Relaxed surfaces of Ca3Cd7O10H10Cl10 (P2/m)

Miller indices refer to the conventional cell with roughly a = 6.4 Å, b = 3.7 Å, c = 27.3 Å, beta = 89.4°. A slab's termination, or an adsorbate's site, needn't be the most stable one. Unless it was free, the lattice is the bulk crystal's, which may come from another functional.

A (001) slab (3 Ca, 7 Cd, 10 Cl, 10 H and 10 O atoms), relaxed in r2SCAN+rVV10:
40
Lattice="3.6755 0 0 0 6.3265 0 0 0 39.5626" pbc="T T F"
Cl 0 0.717 7.418
Cl 1.838 3.923 7.391
Cd 0 2.854 8.89
Cd 1.838 6.015 8.952
O 1.838 1.814 9.932
O 0 4.97 9.976
H 1.838 1.98 10.88
H 0 4.786 10.921
H 1.838 0.071 12.386
Cl 0 2.873 12.639
O 1.838 6.233 13.339
Cd 1.838 1.934 14.303
Ca 0 5.097 14.307
O 1.838 3.969 15.21
Cl 0 0.972 16.011
H 1.838 3.867 16.171
H 1.838 1.26 17.923
Cl 0 4.12 18.068
O 1.838 1.147 18.882
Ca 0 0 19.781
Cd 1.838 3.163 19.781
O 1.838 5.179 20.68
Cl 0 2.206 21.494
H 1.838 5.066 21.64
H 1.838 2.459 23.392
Cl 0 5.355 23.552
O 1.838 2.357 24.352
Ca 0 1.23 25.256
Cd 1.838 4.392 25.26
O 1.838 0.094 26.223
Cl 0 3.453 26.924
H 1.838 6.255 27.176
H 0 1.54 28.642
H 1.838 4.347 28.682
O 0 1.357 29.587
O 1.838 4.512 29.631
Cd 1.838 0.312 30.61
Cd 0 3.472 30.673
Cl 0 5.61 32.144
Cl 1.838 2.403 32.171

A (001) slab (6 Ca, 14 Cd, 20 Cl, 20 H and 20 O atoms), relaxed in r2SCAN+rVV10 with the first 44 atoms held:
80
Lattice="3.6755 0 0 0 6.3265 0 0 0 67.0267" pbc="T T F"
O 1.838 1.151 18.896
Ca 0 0 19.781
Cd 1.838 3.163 19.781
O 1.838 5.175 20.667
Cl 0 2.205 21.484
H 1.838 5.08 21.624
H 1.838 2.456 23.339
Cl 0 5.368 23.495
O 1.838 2.37 24.296
Ca 0 1.24 25.189
Cd 1.838 4.402 25.192
O 1.838 0.101 26.147
Cl 0 3.464 26.842
H 1.838 6.277 27.097
H 0 1.606 28.541
H 1.838 4.388 28.585
O 0 1.406 29.477
O 1.838 4.56 29.527
Cd 1.838 0.363 30.493
Cd 0 3.524 30.578
Cl 0 5.666 32.018
Cl 1.838 2.449 32.053
Cl 0 1.409 35.008
Cl 1.838 4.627 34.974
Cd 0 3.552 36.449
Cd 1.838 0.386 36.534
O 1.838 2.516 37.5
O 0 5.67 37.55
H 1.838 2.687 38.441
H 0 5.47 38.486
H 1.838 0.798 39.93
Cl 0 3.612 40.185
O 1.838 0.649 40.88
Cd 1.838 2.673 41.834
Ca 0 5.836 41.838
O 1.838 4.706 42.731
Cl 0 1.708 43.532
H 1.838 4.62 43.688
H 1.838 1.995 45.403
Cl 0 4.871 45.542
O 1.838 1.901 46.36
Ca 0 0.749 47.245
Cd 1.838 3.913 47.245
O 1.838 5.925 48.131
Cl 0 0.757 7.442
Cl 1.838 3.971 7.419
Cd 0 2.897 8.912
Cd 1.838 6.059 8.982
O 1.838 1.854 9.947
O 0 5.013 10.013
H 1.838 2.004 10.898
H 0 4.823 10.957
H 1.838 0.044 12.403
Cl 0 2.855 12.658
O 1.838 6.208 13.357
Cd 1.838 1.908 14.319
Ca 0 5.071 14.33
O 1.838 3.942 15.229
Cl 0 0.948 16.03
H 1.838 3.839 16.189
H 1.838 1.257 17.936
Cl 0 4.12 18.066
Cl 0 2.956 48.96
H 1.838 5.818 49.091
H 1.838 3.237 50.837
Cl 0 6.128 50.997
O 1.838 3.134 51.798
Ca 0 2.005 52.696
Cd 1.838 5.168 52.708
O 1.838 0.868 53.67
Cl 0 4.221 54.368
H 1.838 0.705 54.623
H 0 2.253 56.07
H 1.838 5.072 56.129
O 0 2.063 57.014
O 1.838 5.222 57.08
Cd 1.838 1.017 58.045
Cd 0 4.179 58.115
Cl 1.838 3.104 59.607
Cl 0 6.319 59.585
